Relaxed structures from a DFT study of these cases:
- (dimethylamino)trimethylsilane adsorbed on dried amorphous SiO2, with strained, exposed Si and 1.4 free OH per nm²
- the reaction SiMe3(NMe2) → SiMe3* + NMe2* (opening one of the surface's Si-O bonds; SiMe3(NMe2) = (dimethylamino)trimethylsilane) on dried amorphous SiO2, with strained, exposed Si and 1.4 free OH per nm²
- the reaction O-H* + SiMe3(NMe2) → O-SiMe3* + HNMe2 (SiMe3(NMe2) = (dimethylamino)trimethylsilane) on dried amorphous SiO2, with strained, exposed Si and 1.4 free OH per nm²

They can include metastable forms and reference structures, such as a clean host or a free molecule. Learned potentials proposed many of the starting structures, and made any amorphous part.

A slab (C5H23NO58Si30), relaxed in r2SCAN+rVV10 with the first 34 atoms held:
117
Lattice="12.0481 0 0 -0.1842 12.0409 0 0 0 30" pbc="T T F"
H 6.495 8.504 6
H 1.397 2.37 6.221
H 5.891 4.253 6.189
H 11.44 11.547 6.236
O 0.269 11.59 6.618
O 0.771 2.226 6.933
O 8.161 3.645 7.092
H 10.634 4.226 7.212
Si 6.606 3.958 7.436
Si 6.571 8.685 7.449
Si 0.771 0.764 7.654
O 7.192 10.182 7.744
H 2.94 4.14 7.884
Si 9.444 3.98 8.027
O 5.941 2.668 8.148
O 7.549 7.546 8.092
O 5.076 8.57 8.086
O 2.237 0.405 8.21
O 6.488 5.182 8.481
O 9.145 0.083 8.704
O 11.695 0.874 8.784
O 9.067 5.368 8.81
O 3.884 10.753 8.875
O 9.703 2.679 8.951
Si 7.654 6.183 8.968
Si 7.948 10.878 9
Si 3.326 0.06 9.346
Si 10.2 1.178 9.301
Si 4.285 9.267 9.312
O 8.806 9.659 9.647
O 2.968 8.441 9.835
O 6.863 11.426 10.101
O 5.329 9.28 10.562
O 2.308 11.819 10.685
Si 3.01 4.276 9.365
O 3.076 5.871 9.538
Si 5.365 2.488 9.63
O 4.484 1.139 9.658
O 4.375 3.692 10.021
O 1.786 3.606 10.216
O 6.702 2.575 10.525
O 7.37 6.42 10.543
Si 2.868 7.037 10.604
O 10.403 1.054 10.885
Si 9.163 9.506 11.241
O 1.413 6.796 11.287
O 10.653 10.04 11.535
O 9.189 3.191 11.739
O 4.101 7.119 11.667
Si 7.119 11.605 11.692
Si 7.709 2.526 11.767
O 11.817 3.106 11.84
Si 1.368 3.283 11.762
O 9.022 7.985 11.772
O 8.074 0.957 11.992
Si 10.485 2.207 12.026
Si 7.731 7.029 11.994
Si 5.045 8.426 11.952
O 8.066 10.365 12.076
Si 2.035 0.268 12.165
O 2.093 1.906 12.261
O 6.453 7.891 12.528
O 0.332 11.844 12.455
O 1.765 4.598 12.681
O 5.849 11.771 12.69
Si 1.194 6.134 12.753
Si 11.329 10.673 12.872
O 6.909 3.131 13.013
O 4.285 9.357 13.023
O 8.046 5.903 13.108
O 11.723 6.094 13.335
O 2.829 11.624 13.272
O 10.475 1.482 13.45
O 0.228 9.486 13.491
O 1.94 7.236 13.722
O 10.133 11.15 13.859
Si 3.61 10.42 14.037
Si 6.298 0.021 14.312
Si 9.446 0.507 14.397
Si 1.188 8.544 14.385
Si 7.305 2.754 14.541
O 7.715 11.699 14.538
Si 8.205 5.722 14.721
O 8.654 1.965 14.819
O 6.133 1.586 14.858
Si 11.363 6.316 14.925
O 2.446 9.531 14.869
O 4.852 11.128 14.9
O 9.767 6.067 15.104
H 0.155 0.614 15.162
O 7.586 4.255 15.184
H 6.447 6.945 15.32
O 0.063 7.758 15.353
O 7.379 6.862 15.533
H 8.57 9.61 15.497
H 11.652 11.009 15.724
O -0.022 5.162 15.869
C 11.757 0.024 15.962
N 10.316 0.418 16.124
H 0.887 5.307 16.135
H 10.174 9.19 16.11
H 10.8 2.491 16.155
C 9.193 9.577 16.389
C 10.339 1.754 16.813
H 0.236 0.224 16.894
H 7.435 0.566 17.006
H 9.333 2.08 17.047
H 8.748 8.858 17.084
Si 9.307 11.211 17.244
H 10.927 1.667 17.727
C 7.671 11.939 17.759
H 6.951 11.131 17.913
H 11.356 10.544 18.513
H 7.94 0.454 18.695
C 10.41 11.038 18.742
H 10.622 11.98 19.25
H 9.882 10.401 19.457

A slab (C5H23NO58Si30), relaxed in r2SCAN+rVV10 with the first 34 atoms held:
117
Lattice="12.0481 0 0 -0.1842 12.0409 0 0 0 30" pbc="T T F"
H 6.495 8.504 6
H 1.397 2.37 6.221
H 5.891 4.253 6.189
H 11.44 11.547 6.236
O 0.269 11.59 6.618
O 0.771 2.226 6.933
O 8.161 3.645 7.092
H 10.634 4.226 7.212
Si 6.606 3.958 7.436
Si 6.571 8.685 7.449
Si 0.771 0.764 7.654
O 7.192 10.182 7.744
H 2.94 4.14 7.884
Si 9.444 3.98 8.027
O 5.941 2.668 8.148
O 7.549 7.546 8.092
O 5.076 8.57 8.086
O 2.237 0.405 8.21
O 6.488 5.182 8.481
O 9.145 0.083 8.704
O 11.695 0.874 8.784
O 9.067 5.368 8.81
O 3.884 10.753 8.875
O 9.703 2.679 8.951
Si 7.654 6.183 8.968
Si 7.948 10.878 9
Si 3.326 0.06 9.346
Si 10.2 1.178 9.301
Si 4.285 9.267 9.312
O 8.806 9.659 9.647
O 2.968 8.441 9.835
O 6.863 11.426 10.101
O 5.329 9.28 10.562
O 2.308 11.819 10.685
Si 2.99 4.277 9.365
O 3.071 5.872 9.533
Si 5.357 2.494 9.631
O 4.488 1.138 9.656
O 4.351 3.686 10.019
O 1.757 3.619 10.22
O 7.378 6.419 10.546
O 6.675 2.612 10.554
Si 2.867 7.037 10.602
O 10.404 1.046 10.886
Si 9.158 9.513 11.244
O 1.415 6.795 11.284
O 10.643 10.059 11.54
O 9.198 3.189 11.717
O 4.102 7.118 11.664
Si 7.108 11.61 11.689
Si 7.714 2.533 11.768
Si 1.363 3.288 11.772
O 9.021 7.993 11.777
O 11.818 3.068 11.901
O 8.065 0.961 11.971
Si 10.469 2.184 12.042
Si 7.733 7.031 11.998
Si 5.044 8.424 11.951
O 8.058 10.372 12.077
Si 2.036 0.283 12.157
O 2.119 1.92 12.255
O 0.318 11.89 12.422
O 6.452 7.89 12.527
O 1.752 4.606 12.686
O 5.819 11.797 12.663
Si 1.194 6.147 12.756
Si 11.346 10.7 12.859
O 4.285 9.36 13.021
O 6.981 3.117 13.061
O 8.051 5.909 13.119
O 11.714 6.127 13.316
O 2.816 11.623 13.263
O 10.383 1.469 13.472
O 0.277 9.532 13.45
O 1.936 7.26 13.713
O 10.179 11.166 13.882
Si 3.601 10.424 14.028
Si 6.268 0.035 14.284
Si 9.397 0.444 14.441
Si 1.192 8.569 14.371
O 7.678 11.676 14.473
Si 7.36 2.737 14.592
H 0.444 1.23 14.677
Si 8.226 5.729 14.731
O 6.156 1.586 14.869
Si 11.383 6.369 14.909
O 2.45 9.545 14.875
O 4.837 11.146 14.887
O 8.685 1.929 14.974
O 9.79 6.068 15.109
O 7.641 4.252 15.21
O 0.027 7.829 15.317
H 6.468 6.932 15.387
H 0.818 11.755 15.399
C 0.726 0.749 15.613
O 7.411 6.868 15.552
O 0.154 5.323 15.845
H 11.817 4.448 15.926
H 9.127 10.043 15.939
H 1.623 1.245 15.997
H 10.878 10.266 15.97
N 9.914 0.015 16.285
H 10.445 3.07 16.346
C 9.944 10.57 16.429
Si 11.44 0.88 16.885
H 7.744 11.788 16.965
C 8.797 0.346 17.231
H 8.545 1.396 17.164
C 10.956 2.642 17.213
H 11.857 3.215 17.449
H 9.958 10.322 17.49
H 10.285 2.747 18.067
H 9.101 0.094 18.249
H 0.139 11.085 18.29
C 11.985 0.05 18.463
H 0.756 0.644 18.877
H 11.026 12.036 19.229

A slab (C5H23NO58Si30), relaxed in r2SCAN+rVV10 with the first 34 atoms held:
117
Lattice="12.0481 0 0 -0.1842 12.0409 0 0 0 30" pbc="T T F"
H 6.495 8.504 6
H 1.397 2.37 6.221
H 5.891 4.253 6.189
H 11.44 11.547 6.236
O 0.269 11.59 6.618
O 0.771 2.226 6.933
O 8.161 3.645 7.092
H 10.634 4.226 7.212
Si 6.606 3.958 7.436
Si 6.571 8.685 7.449
Si 0.771 0.764 7.654
O 7.192 10.182 7.744
H 2.94 4.14 7.884
Si 9.444 3.98 8.027
O 5.941 2.668 8.148
O 7.549 7.546 8.092
O 5.076 8.57 8.086
O 2.237 0.405 8.21
O 6.488 5.182 8.481
O 9.145 0.083 8.704
O 11.695 0.874 8.784
O 9.067 5.368 8.81
O 3.884 10.753 8.875
O 9.703 2.679 8.951
Si 7.654 6.183 8.968
Si 7.948 10.878 9
Si 3.326 0.06 9.346
Si 10.2 1.178 9.301
Si 4.285 9.267 9.312
O 8.806 9.659 9.647
O 2.968 8.441 9.835
O 6.863 11.426 10.101
O 5.329 9.28 10.562
O 2.308 11.819 10.685
Si 3.012 4.276 9.364
O 3.082 5.871 9.535
Si 5.366 2.487 9.63
O 4.485 1.139 9.658
O 4.375 3.691 10.021
O 1.786 3.608 10.216
O 6.701 2.572 10.528
O 7.374 6.417 10.544
Si 2.874 7.037 10.603
O 10.402 1.052 10.885
Si 9.163 9.505 11.24
O 1.418 6.793 11.284
O 10.652 10.043 11.53
O 9.19 3.189 11.739
O 4.107 7.118 11.665
Si 7.119 11.605 11.692
Si 7.709 2.526 11.769
O 11.818 3.103 11.842
Si 1.369 3.283 11.762
O 9.026 7.985 11.774
O 8.074 0.956 11.996
Si 10.486 2.205 12.026
Si 7.73 7.031 11.994
Si 5.047 8.426 11.954
O 8.067 10.365 12.076
Si 2.036 0.268 12.165
O 2.095 1.906 12.261
O 6.464 7.912 12.52
O 0.33 11.847 12.456
O 1.764 4.597 12.683
Si 1.195 6.134 12.749
O 5.846 11.772 12.687
Si 11.328 10.674 12.867
O 6.915 3.131 13.018
O 4.28 9.36 13.018
O 8.044 5.919 13.121
O 11.722 6.097 13.325
O 2.827 11.625 13.274
O 10.474 1.478 13.45
O 0.224 9.487 13.488
O 1.935 7.239 13.72
O 10.127 11.144 13.856
Si 3.606 10.417 14.037
Si 6.292 0.022 14.308
Si 9.441 0.503 14.391
Si 1.185 8.545 14.382
Si 7.306 2.752 14.546
O 7.708 11.692 14.538
Si 8.186 5.716 14.734
O 8.653 1.955 14.826
O 6.133 1.584 14.859
Si 11.358 6.319 14.913
O 2.439 9.535 14.867
O 4.851 11.127 14.898
O 9.758 6.094 15.09
H 0.154 0.57 15.161
O 7.598 4.245 15.194
O 0.053 7.763 15.347
H 7.503 7.673 15.535
H 8.487 9.677 15.48
O 7.256 6.746 15.575
H 11.633 10.971 15.726
O -0.037 5.162 15.858
C 11.565 12.028 15.963
N 10.312 0.398 16.123
H 0.883 5.285 16.103
H 10.072 9.156 16.074
H 10.817 2.465 16.155
C 9.11 9.578 16.369
C 10.349 1.734 16.813
H 0.23 0.183 16.895
H 7.385 0.508 17.007
H 9.346 2.069 17.045
H 8.649 8.881 17.077
Si 9.29 11.207 17.241
H 10.935 1.641 17.728
C 7.68 11.96 17.789
H 6.987 11.162 18.069
H 11.325 10.436 18.469
H 8.001 0.56 18.662
C 10.408 10.972 18.717
H 10.674 11.902 19.221
H 9.864 10.36 19.443

A slab (C5H23NO58Si30), relaxed in r2SCAN+rVV10 with the first 34 atoms held:
117
Lattice="12.0481 0 0 -0.1842 12.0409 0 0 0 30" pbc="T T F"
H 6.495 8.504 6
H 1.397 2.37 6.221
H 5.891 4.253 6.189
H 11.44 11.547 6.236
O 0.269 11.59 6.618
O 0.771 2.226 6.933
O 8.161 3.645 7.092
H 10.634 4.226 7.212
Si 6.606 3.958 7.436
Si 6.571 8.685 7.449
Si 0.771 0.764 7.654
O 7.192 10.182 7.744
H 2.94 4.14 7.884
Si 9.444 3.98 8.027
O 5.941 2.668 8.148
O 7.549 7.546 8.092
O 5.076 8.57 8.086
O 2.237 0.405 8.21
O 6.488 5.182 8.481
O 9.145 0.083 8.704
O 11.695 0.874 8.784
O 9.067 5.368 8.81
O 3.884 10.753 8.875
O 9.703 2.679 8.951
Si 7.654 6.183 8.968
Si 7.948 10.878 9
Si 3.326 0.06 9.346
Si 10.2 1.178 9.301
Si 4.285 9.267 9.312
O 8.806 9.659 9.647
O 2.968 8.441 9.835
O 6.863 11.426 10.101
O 5.329 9.28 10.562
O 2.308 11.819 10.685
Si 3.012 4.278 9.364
O 3.086 5.872 9.533
Si 5.365 2.487 9.63
O 4.485 1.138 9.658
O 4.374 3.69 10.022
O 1.784 3.612 10.215
O 6.701 2.574 10.528
O 7.373 6.42 10.544
Si 2.87 7.036 10.603
O 10.404 1.053 10.886
Si 9.163 9.505 11.241
O 1.416 6.786 11.279
O 10.653 10.043 11.53
O 9.191 3.189 11.739
O 4.103 7.12 11.666
Si 7.119 11.605 11.692
Si 7.711 2.524 11.767
O 11.819 3.103 11.849
Si 1.371 3.287 11.762
O 9.023 7.986 11.773
O 8.077 0.955 11.994
Si 10.486 2.205 12.027
Si 7.729 7.032 11.995
Si 5.043 8.427 11.953
O 8.066 10.365 12.076
Si 2.035 0.272 12.163
O 2.098 1.91 12.258
O 6.453 7.897 12.525
O 0.326 11.858 12.45
O 1.762 4.599 12.684
O 5.845 11.775 12.685
Si 1.196 6.138 12.753
Si 11.33 10.68 12.864
O 6.917 3.128 13.017
O 4.282 9.361 13.021
O 8.042 5.907 13.112
O 11.717 6.101 13.319
O 2.824 11.627 13.272
O 10.471 1.489 13.459
O 0.235 9.504 13.485
O 1.933 7.255 13.707
O 10.129 11.154 13.849
Si 3.605 10.421 14.037
Si 6.292 0.021 14.306
Si 9.438 0.499 14.395
Si 1.185 8.552 14.382
Si 7.307 2.749 14.545
O 7.709 11.698 14.532
Si 8.205 5.722 14.723
O 8.655 1.96 14.838
O 6.133 1.585 14.858
Si 11.372 6.336 14.91
O 2.442 9.538 14.871
O 4.849 11.131 14.897
O 9.771 6.063 15.097
H 0.144 0.582 15.166
O 7.592 4.251 15.186
O 0.041 7.78 15.336
H 6.427 6.838 15.459
H 8.537 9.601 15.463
O 7.382 6.849 15.552
H 11.64 10.977 15.722
H 11.843 4.358 15.805
O 0.112 5.262 15.849
C 11.561 12.032 15.966
N 10.303 0.383 16.131
H 10.136 9.153 16.07
H 10.767 2.443 16.175
C 9.158 9.545 16.355
C 10.319 1.703 16.837
H 0.226 0.185 16.898
H 7.363 0.422 17.014
H 8.705 8.818 17.036
H 9.313 2.025 17.073
Si 9.297 11.158 17.24
H 10.913 1.617 17.747
C 7.684 11.9 17.799
H 7.012 11.095 18.107
H 11.354 10.443 18.467
H 8.006 0.519 18.657
C 10.423 10.954 18.716
H 10.662 11.887 19.229
H 9.896 10.322 19.437

A slab (C5H23NO58Si30), relaxed in r2SCAN+rVV10 with the first 34 atoms held:
117
Lattice="12.0481 0 0 -0.1842 12.0409 0 0 0 30" pbc="T T F"
H 6.495 8.504 6
H 1.397 2.37 6.221
H 5.891 4.253 6.189
H 11.44 11.547 6.236
O 0.269 11.59 6.618
O 0.771 2.226 6.933
O 8.161 3.645 7.092
H 10.634 4.226 7.212
Si 6.606 3.958 7.436
Si 6.571 8.685 7.449
Si 0.771 0.764 7.654
O 7.192 10.182 7.744
H 2.94 4.14 7.884
Si 9.444 3.98 8.027
O 5.941 2.668 8.148
O 7.549 7.546 8.092
O 5.076 8.57 8.086
O 2.237 0.405 8.21
O 6.488 5.182 8.481
O 9.145 0.083 8.704
O 11.695 0.874 8.784
O 9.067 5.368 8.81
O 3.884 10.753 8.875
O 9.703 2.679 8.951
Si 7.654 6.183 8.968
Si 7.948 10.878 9
Si 3.326 0.06 9.346
Si 10.2 1.178 9.301
Si 4.285 9.267 9.312
O 8.806 9.659 9.647
O 2.968 8.441 9.835
O 6.863 11.426 10.101
O 5.329 9.28 10.562
O 2.308 11.819 10.685
Si 2.991 4.278 9.363
O 3.083 5.873 9.526
Si 5.356 2.494 9.63
O 4.488 1.136 9.656
O 4.348 3.684 10.02
O 1.754 3.626 10.217
O 7.379 6.42 10.546
O 6.672 2.616 10.553
Si 2.873 7.035 10.598
O 10.407 1.046 10.884
Si 9.163 9.515 11.244
O 1.419 6.788 11.271
O 10.649 10.06 11.542
O 9.194 3.195 11.705
O 4.105 7.117 11.663
Si 7.113 11.611 11.689
Si 7.712 2.536 11.765
Si 1.363 3.288 11.769
O 9.024 7.995 11.776
O 11.817 3.071 11.903
O 8.065 0.965 11.965
Si 10.464 2.191 12.032
Si 7.736 7.034 11.997
Si 5.046 8.425 11.952
O 8.065 10.375 12.077
Si 2.039 0.282 12.161
O 2.119 1.92 12.249
O 0.325 11.886 12.446
O 6.454 7.892 12.527
O 1.751 4.604 12.687
Si 1.194 6.148 12.744
O 5.832 11.79 12.675
Si 11.344 10.698 12.868
O 4.285 9.36 13.022
O 6.981 3.119 13.059
O 8.055 5.912 13.118
O 11.708 6.131 13.29
O 2.821 11.626 13.269
O 10.371 1.477 13.459
O 0.26 9.522 13.472
O 1.934 7.261 13.701
O 10.172 11.172 13.879
Si 3.604 10.422 14.033
Si 6.28 0.03 14.296
Si 9.408 0.458 14.444
Si 1.189 8.56 14.378
O 7.693 11.682 14.494
Si 7.356 2.74 14.591
H 0.24 1.918 14.679
Si 8.233 5.728 14.73
O 6.157 1.585 14.871
Si 11.394 6.343 14.891
O 2.449 9.541 14.874
O 4.843 11.14 14.892
O 8.683 1.938 14.975
O 9.803 6.046 15.104
O 7.634 4.256 15.207
O 0.038 7.794 15.327
H 1.067 0.531 15.381
H 6.491 6.953 15.394
C 0.6 1.492 15.615
O 7.434 6.874 15.555
H 11.97 4.345 15.666
O 0.185 5.262 15.776
H 1.389 2.135 16.018
H 9.699 10.064 15.998
H 11.349 10.689 15.973
N 10.016 0.13 16.278
H 9.98 3.388 16.476
C 10.379 10.781 16.452
Si 11.313 1.325 16.893
H 7.983 11.423 16.987
H 8.319 1.148 17.073
C 8.84 0.208 17.21
C 10.492 2.932 17.323
H 10.477 10.572 17.517
H 11.246 3.629 17.699
H 9.756 2.803 18.119
H 9.187 0.116 18.24
H 0.437 11.755 18.239
C 0.003 0.589 18.441
H 0.653 1.353 18.878
H 11.316 0.324 19.203

A slab (C5H23NO58Si30), relaxed in r2SCAN+rVV10 with the first 34 atoms held:
117
Lattice="12.0481 0 0 -0.1842 12.0409 0 0 0 30" pbc="T T F"
H 6.495 8.504 6
H 1.397 2.37 6.221
H 5.891 4.253 6.189
H 11.44 11.547 6.236
O 0.269 11.59 6.618
O 0.771 2.226 6.933
O 8.161 3.645 7.092
H 10.634 4.226 7.212
Si 6.606 3.958 7.436
Si 6.571 8.685 7.449
Si 0.771 0.764 7.654
O 7.192 10.182 7.744
H 2.94 4.14 7.884
Si 9.444 3.98 8.027
O 5.941 2.668 8.148
O 7.549 7.546 8.092
O 5.076 8.57 8.086
O 2.237 0.405 8.21
O 6.488 5.182 8.481
O 9.145 0.083 8.704
O 11.695 0.874 8.784
O 9.067 5.368 8.81
O 3.884 10.753 8.875
O 9.703 2.679 8.951
Si 7.654 6.183 8.968
Si 7.948 10.878 9
Si 3.326 0.06 9.346
Si 10.2 1.178 9.301
Si 4.285 9.267 9.312
O 8.806 9.659 9.647
O 2.968 8.441 9.835
O 6.863 11.426 10.101
O 5.329 9.28 10.562
O 2.308 11.819 10.685
Si 3.012 4.277 9.364
O 3.087 5.872 9.533
Si 5.366 2.487 9.63
O 4.485 1.138 9.658
O 4.374 3.69 10.022
O 1.785 3.612 10.215
O 6.703 2.572 10.526
O 7.372 6.42 10.543
Si 2.87 7.036 10.602
O 10.403 1.052 10.886
Si 9.163 9.506 11.241
O 1.415 6.785 11.278
O 10.654 10.043 11.529
O 9.193 3.188 11.738
O 4.103 7.12 11.667
Si 7.118 11.604 11.692
Si 7.712 2.524 11.765
O 11.819 3.102 11.849
Si 1.371 3.287 11.762
O 9.023 7.986 11.774
O 8.076 0.955 11.996
Si 10.487 2.203 12.029
Si 7.728 7.033 11.994
Si 5.043 8.427 11.953
O 8.066 10.364 12.075
Si 2.035 0.272 12.163
O 2.099 1.91 12.258
O 0.326 11.859 12.45
O 6.453 7.898 12.525
O 1.761 4.599 12.684
O 5.844 11.773 12.685
Si 1.195 6.138 12.752
Si 11.33 10.681 12.863
O 6.917 3.132 13.013
O 4.281 9.36 13.021
O 8.041 5.907 13.111
O 11.716 6.102 13.317
O 2.824 11.626 13.272
O 10.471 1.49 13.462
O 0.233 9.505 13.486
O 1.932 7.255 13.705
O 10.127 11.156 13.845
Si 3.604 10.42 14.037
Si 6.29 0.022 14.306
Si 9.433 0.499 14.393
Si 1.185 8.552 14.381
Si 7.305 2.751 14.541
O 7.707 11.695 14.529
Si 8.203 5.722 14.722
O 8.652 1.96 14.837
O 6.13 1.587 14.851
Si 11.37 6.336 14.909
O 2.442 9.538 14.87
O 4.848 11.13 14.898
O 9.769 6.066 15.096
H 0.133 0.542 15.228
O 7.589 4.251 15.185
O 0.042 7.777 15.336
H 8.631 9.547 15.397
H 6.42 6.82 15.47
O 7.376 6.847 15.551
H 11.584 10.934 15.741
H 11.836 4.355 15.8
O 0.107 5.259 15.846
C 11.519 11.985 16.004
N 10.265 0.36 16.139
H 10.177 9.122 16.149
H 10.736 2.42 16.204
C 9.174 9.508 16.34
C 10.29 1.673 16.859
H 0.163 0.11 16.953
H 8.666 8.786 16.986
H 7.449 0.677 17.055
H 9.287 1.998 17.107
Si 9.199 11.136 17.207
H 6.749 11.076 17.384
C 7.513 11.82 17.621
H 10.888 1.574 17.764
H 11.208 10.576 18.596
H 7.617 0.017 18.684
C 10.215 10.994 18.768
H 10.319 11.932 19.317
H 9.687 10.299 19.427

A slab (C5H23NO58Si30), relaxed in r2SCAN+rVV10 with the first 34 atoms held:
117
Lattice="12.0481 0 0 -0.1842 12.0409 0 0 0 30" pbc="T T F"
H 6.495 8.504 6
H 1.397 2.37 6.221
H 5.891 4.253 6.189
H 11.44 11.547 6.236
O 0.269 11.59 6.618
O 0.771 2.226 6.933
O 8.161 3.645 7.092
H 10.634 4.226 7.212
Si 6.606 3.958 7.436
Si 6.571 8.685 7.449
Si 0.771 0.764 7.654
O 7.192 10.182 7.744
H 2.94 4.14 7.884
Si 9.444 3.98 8.027
O 5.941 2.668 8.148
O 7.549 7.546 8.092
O 5.076 8.57 8.086
O 2.237 0.405 8.21
O 6.488 5.182 8.481
O 9.145 0.083 8.704
O 11.695 0.874 8.784
O 9.067 5.368 8.81
O 3.884 10.753 8.875
O 9.703 2.679 8.951
Si 7.654 6.183 8.968
Si 7.948 10.878 9
Si 3.326 0.06 9.346
Si 10.2 1.178 9.301
Si 4.285 9.267 9.312
O 8.806 9.659 9.647
O 2.968 8.441 9.835
O 6.863 11.426 10.101
O 5.329 9.28 10.562
O 2.308 11.819 10.685
Si 3.091 4.312 9.33
O 3.167 5.903 9.496
Si 5.374 2.484 9.63
O 4.473 1.15 9.663
O 4.432 3.722 10.018
O 1.868 3.624 10.131
O 6.696 2.553 10.538
O 7.34 6.4 10.546
Si 2.87 7.031 10.582
O 10.431 1.141 10.894
O 1.39 6.751 11.184
Si 9.079 9.458 11.258
O 11.789 3.365 11.466
Si 1.35 3.353 11.638
O 10.538 10.036 11.584
O 9.129 3.24 11.703
O 4.061 7.132 11.686
Si 7.096 11.578 11.72
Si 7.714 2.441 11.757
O 8.956 7.938 11.798
O 8.131 0.889 11.915
Si 10.544 2.434 11.867
Si 7.66 6.975 12.023
Si 4.998 8.442 11.97
Si 1.937 0.302 12.099
O 7.988 10.301 12.117
O 1.943 1.936 12.192
O 0.238 11.854 12.259
O 6.399 7.874 12.548
O 1.752 4.605 12.62
Si 1.141 6.125 12.663
Si 11.315 10.709 12.822
O 5.875 11.756 12.789
O 4.2 9.4 13.007
O 6.933 2.876 13.079
O 7.956 5.827 13.132
O 11.656 6.057 13.201
O 2.61 11.595 13.24
O 10.84 1.987 13.385
O 0.135 9.513 13.481
O 1.837 7.259 13.616
O 10.293 11.447 13.859
Si 3.373 10.387 14.005
Si 1.054 8.497 14.347
Si 5.854 11.878 14.447
Si 10.259 0.913 14.465
Si 7.451 2.416 14.545
O 8.733 1.435 14.674
Si 8.219 5.453 14.709
Si 11.344 6.221 14.813
H 8.79 8.644 14.85
O 2.288 9.473 14.855
O 4.444 11.201 14.928
O 6.23 1.391 14.994
O 9.763 5.914 15.021
O 7.05 10.982 15.02
O 7.921 3.881 15.134
O -0.065 7.686 15.264
H 11.914 4.235 15.653
O 0.152 5.151 15.683
O 7.206 6.253 15.681
H 7.232 7.212 15.68
H 9.84 9.716 15.748
H -0.059 11.258 15.709
C 8.951 9.089 15.838
N 11.038 0.966 15.962
H 5.609 8.503 16.063
C 0.041 0.062 16.39
H 1.016 0.565 16.432
Si 7.493 10.121 16.357
H 10.101 2.779 16.488
H 9.183 8.29 16.545
C 10.851 2.083 16.87
C 6.039 9.078 16.888
H 11.793 2.627 17.03
H 5.239 9.72 17.265
H 11.688 11.707 17.389
H 8.821 11.924 17.365
H 6.305 8.377 17.682
C 7.981 11.311 17.701
H 10.512 1.74 17.856
H 7.155 11.979 17.959
H 8.283 10.787 18.611

A slab (C3H16O58Si30), relaxed in r2SCAN+rVV10 with the first 34 atoms held:
107
Lattice="12.0481 0 0 -0.1842 12.0409 0 0 0 30" pbc="T T F"
H 6.495 8.504 6
H 1.397 2.37 6.221
H 5.891 4.253 6.189
H 11.44 11.547 6.236
O 0.269 11.59 6.618
O 0.771 2.226 6.933
O 8.161 3.645 7.092
H 10.634 4.226 7.212
Si 6.606 3.958 7.436
Si 6.571 8.685 7.449
Si 0.771 0.764 7.654
O 7.192 10.182 7.744
H 2.94 4.14 7.884
Si 9.444 3.98 8.027
O 5.941 2.668 8.148
O 7.549 7.546 8.092
O 5.076 8.57 8.086
O 2.237 0.405 8.21
O 6.488 5.182 8.481
O 9.145 0.083 8.704
O 11.695 0.874 8.784
O 9.067 5.368 8.81
O 3.884 10.753 8.875
O 9.703 2.679 8.951
Si 7.654 6.183 8.968
Si 7.948 10.878 9
Si 3.326 0.06 9.346
Si 10.2 1.178 9.301
Si 4.285 9.267 9.312
O 8.806 9.659 9.647
O 2.968 8.441 9.835
O 6.863 11.426 10.101
O 5.329 9.28 10.562
O 2.308 11.819 10.685
Si 2.979 4.296 9.354
O 3.085 5.888 9.515
Si 5.34 2.504 9.634
O 4.486 1.139 9.651
O 4.331 3.693 10.007
O 1.741 3.652 10.205
O 6.592 2.642 10.646
O 7.397 6.402 10.554
Si 2.87 7.039 10.6
O 10.46 1.075 10.87
O 1.411 6.791 11.261
Si 9.111 9.529 11.276
O 9.167 3.246 11.539
O 4.101 7.121 11.665
O 10.525 10.173 11.725
Si 7.067 11.622 11.682
Si 7.732 2.518 11.758
Si 1.369 3.325 11.763
O 9.017 7.999 11.785
O 8.111 0.938 11.865
Si 10.454 2.298 11.919
O 11.81 3.155 11.879
Si 7.745 7.006 12.014
Si 5.053 8.419 11.956
O 7.954 10.339 12.085
Si 2.028 0.297 12.161
O 2.1 1.936 12.215
O 6.459 7.87 12.526
O 0.31 11.922 12.496
O 5.787 11.922 12.642
O 1.781 4.63 12.678
Si 1.201 6.17 12.748
O 4.316 9.386 13.012
Si 11.336 10.766 13.008
O 8.082 5.9 13.15
O 7.215 2.977 13.191
O 10.202 1.596 13.333
O 11.729 6.132 13.311
O 2.821 11.636 13.254
O 0.221 9.564 13.56
O 1.936 7.309 13.674
Si 3.603 10.432 14.022
O 10.251 11.331 14.14
Si 9.322 0.519 14.223
Si 6.252 0.079 14.277
O 7.686 11.708 14.32
Si 1.19 8.574 14.414
H 0.146 2.268 14.764
Si 7.529 2.648 14.752
Si 8.274 5.684 14.769
Si 11.424 6.32 14.923
O 2.464 9.554 14.865
O 4.848 11.169 14.864
O 6.247 1.577 14.983
H 1.854 2.693 14.969
O 9.815 6.132 15.116
O 8.81 1.739 15.243
O 7.852 4.165 15.281
O 0.076 7.775 15.353
C 0.93 2.46 15.502
H 7.284 7.565 15.463
O 7.249 6.618 15.602
O 0.142 5.189 15.74
H 1.095 1.534 16.061
Si 0.455 3.846 16.652
H 10.14 3.18 16.941
H 2.755 4.567 17.189
C 10.967 3.428 17.611
C 1.878 4.272 17.77
H 10.654 4.264 18.241
H 11.134 2.566 18.263
H 2.167 3.418 18.388
H 1.625 5.099 18.438
